Relaxed crystal structures

Ti2CN (R-3m), relaxed in PBEsol:
{"group": "R-3m", "cell": {"a": 3.002, "c": 14.741}, "sites": [["Ti", "6c", 0, 0, 0.2504], ["C", "3a", 0, 0, 0], ["N", "3b", 0, 0, 0.5]]}

MgTi2N3 (P-3m1), relaxed in PBEsol:
{"group": "P-3m1", "cell": {"a": 2.981, "c": 7.422}, "sites": [["Mg", "1a", 0, 0, 0], ["Ti", "2d", "1/3", "2/3", 0.6657], ["N", "2d", "1/3", "2/3", 0.181], ["N", "1b", 0, 0, 0.5]]}

Ti4Ni2N (Fd-3m), relaxed in r2SCAN:
{"group": "Fd-3m", "origin": 2, "cell": {"a": 11.252}, "sites": [["Ti", "48f", 0.3079, 0.125, 0.125], ["Ti", "16d", 0.5, 0.5, 0.5], ["Ni", "32e", 0.288, 0.288, 0.288], ["N", "16c", 0, 0, 0]]}

MgTi2N3 (P63/mcm), relaxed in r2SCAN:
{"group": "P6_3/mcm", "cell": {"a": 5.135, "c": 10.102}, "sites": [["Mg", "4d", "1/3", "2/3", 0], ["Ti", "2b", 0, 0, 0], ["Ti", "6g", 0.3412, 0, 0.25], ["N", "12k", 0.6775, 0, 0.1253]]}

MgTi2N3 (C2/m), relaxed in r2SCAN:
{"group": "C2/m", "cell": {"a": 15.606, "b": 2.998, "c": 5.215, "beta": 109.22}, "sites": [["Mg", "4i", 0.169, 0, 0.4988], ["Ti", "2a", 0, 0, 0], ["Ti", "2d", 0, 0.5, 0.5], ["Ti", "4i", 0.3338, 0, 0.0049], ["N", "4i", 0.0827, 0, 0.7512], ["N", "4i", 0.2476, 0, 0.2304], ["N", "4i", 0.4197, 0, 0.7591]]}
